Relaxed surfaces of CaBi6P4O20 (P-1)

Miller indices refer to the conventional cell with roughly a = 6.9 Å, b = 7.5 Å, c = 9.2 Å, alpha = 107.2°, beta = 93.5°, gamma = 112.2°. A slab's termination, or an adsorbate's site, needn't be the most stable one. Unless it was free, the lattice is the bulk crystal's, which may come from another functional.

A (001) slab (12 Bi, 2 Ca, 40 O and 8 P atoms), relaxed in r2SCAN:
62
Lattice="6.9134 0 0 -2.8995 7.011 0 0 0 32.1016" pbc="T T F"
Bi -1.612 6.536 7.764
O -0.777 4.697 7.953
O 2.888 6.73 8.208
O 1.109 2.292 8.535
Bi 5.743 2.772 8.732
O 2.834 0.582 8.984
P 2.316 1.987 9.43
O 3.456 3.014 9.351
P 3.085 6.56 9.717
O -2.308 6.128 9.793
O 5.82 0.907 10.434
O 2.239 5.501 10.428
O -0.861 3.558 10.714
O 1.916 1.967 10.927
Bi -0.095 5.64 11.16
Ca 3.334 3.825 11.702
Bi -0.038 2.09 12.23
O -2.044 5.69 12.424
O 0.844 4.215 12.582
O 4.56 2.19 12.901
O 0.795 6.826 13.141
P 3.671 1.248 13.738
O 2.241 1.828 13.743
P 4.473 5.735 13.917
O 3.371 4.665 14.067
O 6.839 0.103 14.33
Bi 1.003 4.889 14.578
O -1.221 5.384 14.796
O 0.009 2.923 14.935
O 4.135 1.147 15.21
Bi 1.156 1.354 15.878
Bi 5.05 3.135 16.223
O 2.071 3.342 16.891
O 6.197 1.566 17.166
O -2.385 6.116 17.305
Bi 2.304 6.61 17.523
O -0.633 4.386 17.771
O -0.065 6.834 18.035
P -1.166 5.765 18.185
O 3.965 2.66 18.358
P 2.535 3.24 18.364
O 2.512 4.674 18.96
O 1.646 2.299 19.2
O 5.362 0.274 19.519
O -1.562 5.81 19.678
Bi -0.669 2.399 19.872
Ca 2.873 0.664 20.399
Bi 3.402 5.86 20.941
O 4.29 2.522 21.174
O 0.154 0.931 21.388
O 0.387 3.582 21.668
O 1.068 5.999 21.673
O -1.298 5.371 22.309
P 0.222 4.94 22.385
P 3.89 2.501 22.672
O 2.751 1.474 22.751
O 3.372 3.907 23.117
Bi 0.463 1.717 23.369
O 5.098 2.197 23.567
O 0.419 4.769 23.893
O 4.084 6.803 24.148
Bi -1.994 4.963 24.338

A (-211) slab (24 Bi, 4 Ca, 80 O and 16 P atoms), relaxed in r2SCAN:
124
Lattice="10.0538 0 0 4.33 12.849 0 0 0 28.0303" pbc="T T F"
O 8.912 9.086 7.563
O 4.339 6.503 8.086
O 10.826 6.786 8.214
O 3.472 2.164 8.402
O 7.607 4.711 8.44
Ca 8.516 6.917 8.502
O 6.502 7.824 8.525
O 2.013 4.589 8.594
O 0.202 0.133 8.691
P 9.201 9.867 8.803
O 10.572 10.593 8.814
O 8.642 2.437 8.997
Bi 4.236 4.262 9.024
P 5.202 7.302 9.065
O 8.124 10.982 9.121
Bi 8.25 0.202 9.161
P 11.335 5.798 9.235
Bi 12.311 8.987 9.204
Bi 4.437 0.399 9.268
Bi 1.401 2.147 9.307
O 6.186 2.787 9.378
P 7.571 3.521 9.356
Bi 5.615 11.167 9.456
O 4.427 8.558 9.626
O 13.236 10.969 9.94
O 2.429 0.249 9.999
O 9.194 8.804 9.98
O 10.159 5.281 10.089
O 2.305 6.543 10.155
O 5.44 6.306 10.272
O 2.999 3.214 10.768
O 7.792 3.962 10.849
O 8.519 0.568 11.286
O 11.867 8.982 11.318
O 4.773 0.64 11.458
O 10.659 1.952 11.51
O 5.726 11.204 11.649
O 10.392 11.324 11.65
O 8.266 6.812 11.831
P 3.225 3.717 12.236
O 4.624 4.37 12.183
Bi 9.344 8.741 12.216
Bi 12.587 10.842 12.186
P 9.475 1.333 12.271
Bi 9.479 5.017 12.256
Bi 2.643 7.02 12.321
O 6.797 9.006 12.253
Bi 6.228 6.643 12.408
Bi 6.45 2.885 12.472
P 9.704 12.437 12.461
Ca 2.361 0.419 12.598
O 2.173 4.783 12.588
O 4.349 9.347 12.708
P 5.733 10.022 12.684
O 10.664 6.999 12.86
O 8.663 2.383 13.025
O 10.077 0.311 13.247
O 3.179 2.525 13.182
O 6.416 0.298 13.328
O 7.145 4.773 13.313
O 8.52 11.912 13.271
O 11.374 9.729 13.974
O 6.005 10.654 14.056
O 5.903 2.761 14.717
O 6.633 7.236 14.702
O 9.87 5.01 14.848
O 2.972 7.224 14.783
O 8.859 8.472 14.759
O 4.385 5.151 15.005
O 2.385 0.535 15.17
P 11.646 10.362 15.346
O 13.029 11.036 15.322
O 10.876 2.751 15.443
Ca 10.688 7.116 15.433
Bi 6.821 0.891 15.623
Bi 6.598 4.649 15.558
P 7.675 7.946 15.569
Bi 0.352 0.514 15.709
Bi 3.569 2.518 15.774
O 8.424 3.164 15.847
P 9.823 3.817 15.795
P 3.574 6.202 15.759
Bi 4.791 9.541 15.844
O 10.581 11.378 15.777
Bi 8.034 11.642 15.814
O 4.783 0.723 16.199
O 6.986 9.059 16.38
O 11.652 9.18 16.381
O 2.39 5.583 16.52
O 8.275 6.895 16.573
O 4.529 6.966 16.744
O 5.511 11.402 16.712
O 5.257 3.573 17.181
O 10.05 4.32 17.262
O 7.608 1.229 17.758
O 0.69 0.992 17.875
O 2.889 2.253 17.941
O 10.619 7.285 18.032
O 4.143 9.414 18.091
O 8.185 11.579 18.05
O 12.951 11.826 18.404
Bi 11.763 9.217 18.574
P 5.477 4.013 18.674
O 6.862 4.747 18.652
Bi 11.647 5.387 18.723
P 1.713 1.737 18.795
Bi 8.611 7.136 18.762
Bi 5.067 11.397 18.826
Bi 4.798 7.333 18.869
O 9.254 9.402 18.909
P 7.847 0.233 18.966
Bi 8.812 3.272 19.006
O 4.406 5.097 19.033
O 6.807 9.791 19.217
P 8.177 10.516 19.228
O 2.792 7.401 19.339
O 11.035 2.946 19.436
Ca 4.532 0.617 19.529
O 10.876 12.56 19.505
O 5.442 2.824 19.591
O 9.576 5.37 19.628
O 2.222 0.748 19.817
O 8.71 1.032 19.944
O 8.466 11.297 20.467

A (1-22) slab (24 Bi, 4 Ca, 80 O and 16 P atoms), relaxed in r2SCAN:
124
Lattice="10.0881 0 0 1.1343 12.9333 0 0 0 27.6511" pbc="T T F"
O 1.558 1.934 7.826
O 5.924 10.384 7.761
O 4.766 1.088 8.187
O 10.206 9.171 8.2
O 2.211 4.964 8.287
O 8.069 12.635 8.445
O 9.711 5.34 8.494
O 6.52 7.971 8.5
Bi 2.01 8.488 8.46
O 1.551 12.642 8.463
O 5.42 4.099 8.604
P 0.879 1.076 8.913
Bi 3.41 2.791 8.917
P 6.42 9.47 8.856
Bi 7.502 3.561 9.042
P 5.845 0.498 9.132
P 1.008 5.333 9.134
Ca 8.74 7.436 9.14
Bi 9.661 11.101 9.329
Bi 4.296 11.555 9.273
Bi 5.143 6.102 9.472
O 7.83 9.786 9.457
O 9.799 1.864 9.596
O 1.188 6.853 9.647
O 2.378 10.121 9.729
O 6.48 1.682 9.934
O 2.048 0.95 9.996
O 7.147 5.55 9.979
O 5.398 9.705 10.031
O 6.173 12.559 10.162
O 1.004 4.468 10.435
O 3.877 4.823 10.838
O 10.122 9.415 11.088
O 8.116 3.46 11.206
O 8.889 7.257 11.437
O 3.385 8.115 11.363
O 4.015 2.395 11.458
O 4.052 11.486 11.486
O 11.05 12.06 11.487
Bi 10.082 2.781 11.62
O 5.609 6.977 11.636
O 8.536 12.103 11.625
Bi 2.279 10.137 11.903
P 4.135 3.848 12.006
P 9.475 8.49 12.153
Bi 6.455 10.831 12.178
Ca 6.426 1.695 12.253
Bi 7.582 5.396 12.298
P 4.504 7.762 12.369
P 9.846 12.427 12.382
Bi 1.689 6.036 12.539
Bi 2.772 0.507 12.58
O 5.551 3.971 12.574
O 8.715 1.012 12.669
O 9.913 4.782 12.921
O 8.359 9.23 12.911
O 5.085 9.032 13.033
O 3.043 4.12 13.056
O 10.614 8.081 13.115
O 5.88 12.83 13.128
O 3.814 6.927 13.474
O 9.904 11.663 13.72
O 2.794 11.919 13.931
O 7.75 3.721 14.177
O 0.95 2.568 14.536
O 6.817 10.752 14.523
O 6.478 1.617 14.618
O 8.52 6.529 14.596
O 3.204 1.419 14.74
O 1.65 5.866 14.73
O 2.849 9.637 14.982
Bi 9.874 4.613 15.112
O 6.012 6.678 15.077
Bi 8.791 10.142 15.071
P 7.06 2.887 15.283
P 2.852 11.155 15.269
Bi 3.982 5.253 15.353
Ca 5.137 8.953 15.398
P 2.089 2.159 15.498
Bi 6.242 12.751 15.473
P 7.429 6.801 15.645
Bi 9.284 0.512 15.748
O 5.955 3.672 16.015
Bi 1.482 7.867 16.031
O 4.162 11.479 16.026
O 2.674 3.392 16.214
O 7.548 8.254 16.193
O 1.648 11.522 16.164
O 8.646 12.096 16.165
O 8.178 2.534 16.288
O 3.447 7.189 16.445
O 1.441 1.233 16.563
O 7.687 5.826 16.813
O 10.56 6.181 17.216
O 6.524 11.024 17.489
O 6.165 0.944 17.62
O 4.417 5.098 17.672
O 5.084 8.967 17.717
O 9.515 9.699 17.655
O 9.185 0.528 17.922
O 10.375 3.795 18.004
O 1.764 8.784 18.055
O 3.733 0.863 18.194
Bi 6.42 4.547 18.179
Bi 3.037 12.481 18.322
Bi 8.402 12.027 18.378
Ca 2.823 3.213 18.511
P 0.468 5.316 18.517
P 5.718 10.151 18.519
Bi 4.061 7.088 18.609
Bi 8.153 7.858 18.734
P 10.685 9.573 18.738
P 5.144 1.179 18.795
O 6.143 6.55 19.047
Bi 9.554 2.161 19.192
O 5.043 2.678 19.151
O 1.853 5.308 19.157
O 1.059 10.941 19.188
O 4.629 10.947 19.206
O 9.352 5.685 19.364
O 1.357 1.478 19.451
O 6.797 9.561 19.464
O 10.005 8.715 19.825
O 5.64 0.264 19.89

A (11-3) slab (24 Bi, 4 Ca, 80 O and 16 P atoms), relaxed in r2SCAN:
124
Lattice="12.0601 0 0 5.8914 12.5668 0 0 0 26.1586" pbc="T T F"
O 12.496 2.034 7.82
O 9.137 2.638 7.76
O 5.636 10.704 7.846
O 13.301 8.496 7.872
O 9.033 11.049 7.938
O 4.473 4.27 8.209
O 4.021 1.755 8.424
Bi 9.087 9.082 8.434
O 11.371 4.273 8.539
Bi 8.042 1.202 8.766
O 6.344 2.726 8.816
P 4.822 2.976 8.936
P 12.394 3.114 8.855
O 4.499 8.607 8.881
O 6.965 8.794 8.936
P 5.628 9.655 8.924
Ca 12.065 0.115 9.005
Bi 9.213 4.295 9.004
Bi 5.035 6.37 8.99
O 13.701 3.91 9.125
Bi 13.211 6.183 9.147
P 13.133 9.315 9.119
O 11.63 9.773 9.317
O 14.031 10.556 9.306
Bi 10.008 12.289 9.327
O 3.156 6.179 10.015
O 9.862 0.272 10.165
O 11.971 2.394 10.178
O 7.977 12.452 10.237
O 6.883 5.167 10.282
O 13.38 8.319 10.343
O 5.542 10.423 10.293
O 8.613 2.629 10.35
O 4.533 3.157 10.477
O 9.217 9.514 10.482
O 6.417 0.686 10.581
O 10.679 6.971 10.566
O 5.497 6.975 11.15
Bi 15.396 11.003 11.124
O 10.244 4.558 11.176
O 12.614 5.554 11.183
P 11.086 5.805 11.498
P 6.691 6.023 11.549
Ca 6.574 2.932 11.602
Bi 11.104 9.108 11.554
Bi 10.311 1.989 11.698
Bi 2.612 3.677 11.682
O 10.847 11.514 11.673
P 1.799 0.084 11.76
P 12.093 12.405 11.84
O 0.297 0.325 11.906
O 7.899 6.886 11.891
Bi 15.281 7.472 11.944
Bi 7.605 9.216 11.978
O 13.323 11.54 12.141
O 2.655 1.278 12.232
O 8.064 11.432 12.616
O 6.31 5.094 12.704
O 3.134 5.558 12.821
O 5.965 0.866 12.977
O 10.975 6.171 12.979
O 15.807 12.383 13.007
O 8.33 2.578 13.179
O 13.34 7.882 13.182
O 9.389 8.933 13.151
O 4.111 3.19 13.337
O 12.995 3.655 13.455
O 5.072 9.883 13.542
O 4.589 7.47 13.927
O 11.874 9.775 14.018
Bi 4.024 1.276 14.214
Bi 17.591 12.1 14.18
O 11.406 1.862 14.268
O 6.948 8.423 14.253
P 13.103 8.91 14.318
P 5.446 8.664 14.399
Bi 4.633 5.071 14.477
Bi 8.994 6.76 14.461
O 14.35 9.801 14.486
P 12.614 2.726 14.61
Ca 12.731 5.816 14.556
Bi 14.092 12.208 14.605
P 8.219 2.943 14.661
O 1.748 1.773 15.009
O 6.691 3.195 14.975
O 9.061 4.191 14.982
Bi 9.8 10.312 15.034
O 8.626 1.778 15.593
O 12.888 8.063 15.578
O 2.712 5.592 15.682
O 15.98 11.801 15.677
O 5.925 0.429 15.816
O 10.692 6.119 15.808
O 12.422 3.581 15.877
O 5.159 8.863 15.921
O 7.595 10.892 15.866
O 7.334 6.354 15.981
O 9.443 8.477 15.994
O 4.089 2.569 16.143
Bi 15.188 9.026 16.832
O 13.566 11.542 16.842
O 11.165 10.76 16.853
Bi 6.094 2.565 17.012
O 5.604 4.838 17.034
P 12.063 12 17.04
Bi 2.21 2.379 17.169
Bi 10.092 4.453 17.155
P 14.483 5.772 17.223
Ca 7.24 8.634 17.154
P 7.508 11.66 17.234
O 6.171 12.522 17.223
O 2.746 0.142 17.278
P 6.911 5.634 17.304
O 12.961 6.022 17.343
Bi 11.263 7.547 17.393
O 7.934 4.476 17.619
O 15.284 6.993 17.735
Bi 16.11 12.234 17.724
O 2.772 4.479 17.95
O 16.163 10.266 18.22
O 6.004 0.253 18.287
O 6.809 6.715 18.339
O 7.5 10.612 18.312
O 10.168 6.11 18.398

A (001) slab (18 Bi, 3 Ca, 60 O and 12 P atoms), relaxed in r2SCAN with the first 35 atoms held:
93
Lattice="6.9134 0 0 -2.8995 7.011 0 0 0 40.749" pbc="T T F"
O 4.123 1.107 15.268
Bi 1.164 1.354 15.944
Bi 5.042 3.135 16.157
O 2.083 3.381 16.834
O 6.196 1.615 17.217
O -2.384 6.128 17.333
Bi 2.285 6.578 17.562
O -0.63 4.377 17.714
O -0.064 6.816 18.046
P -1.162 5.739 18.193
O 3.965 2.711 18.302
P 2.526 3.279 18.318
O 2.479 4.694 18.939
O 1.631 2.312 19.112
O 5.333 0.323 19.522
Bi -0.748 2.404 19.663
O -1.525 5.721 19.688
Ca 2.8 0.655 20.375
O 4.224 2.601 21.061
Bi 3.448 5.918 21.087
O 0.266 0.988 21.227
O 1.069 6.01 21.637
O 0.221 3.628 21.81
P 0.174 5.043 22.431
O -1.265 5.611 22.447
P 3.862 2.583 22.556
O 2.763 1.506 22.703
O 3.33 3.945 23.035
Bi 0.415 1.744 23.187
O 5.084 2.194 23.416
O 3.417 6.707 23.532
O 0.616 4.941 23.915
Bi 4.571 5.187 24.592
Bi 1.535 6.968 24.805
O 1.476 0.204 25.481
Bi -1.594 6.52 7.811
O -0.744 4.692 8.026
O 2.896 6.726 8.246
O 1.113 2.276 8.586
Bi 5.755 2.757 8.784
O 2.844 0.571 9.03
O 3.462 3.006 9.383
P 2.326 1.977 9.476
O -2.303 6.119 9.831
P 3.091 6.553 9.753
O 5.824 0.897 10.475
O 2.248 5.488 10.463
O -0.875 3.545 10.771
O 1.936 1.962 10.975
Bi -0.08 5.622 11.19
Ca 3.382 3.821 11.719
Bi -0.014 2.078 12.291
O -2.036 5.719 12.454
O 0.858 4.198 12.612
O 4.572 2.183 12.98
O 0.814 6.81 13.173
P 3.674 1.223 13.786
O 2.243 1.797 13.792
P 4.479 5.744 13.945
O 3.378 4.67 14.079
O 6.845 0.104 14.382
Bi 1.021 4.876 14.607
O -1.216 5.374 14.818
O 0.018 2.897 14.932
O 2.682 5.425 25.817
O 3.916 2.948 25.931
Bi 1.679 3.446 26.142
O 5.667 1.207 26.367
O -0.678 3.652 26.67
P 5.134 2.578 26.804
P 1.925 0.088 26.963
O 0.456 6.525 26.957
O 1.885 1.512 27.576
O -1.872 6.139 27.769
O 1.842 4.124 28.137
O 4.736 2.603 28.295
Bi 2.714 6.244 28.458
Ca -0.682 4.501 29.03
Bi 2.78 2.7 29.559
O 0.763 6.36 29.774
O 3.575 4.777 29.978
O 6.689 0.414 30.274
O 0.451 2.833 30.286
O 5.003 2.203 30.918
P -0.391 1.769 30.996
P 0.374 6.345 31.273
O -0.763 5.316 31.366
O 2.755 0.739 31.719
Bi 3.858 5.565 31.965
O 1.587 6.046 32.163
O -0.196 1.596 32.503
O 3.443 3.63 32.723
Bi 4.294 1.802 32.938
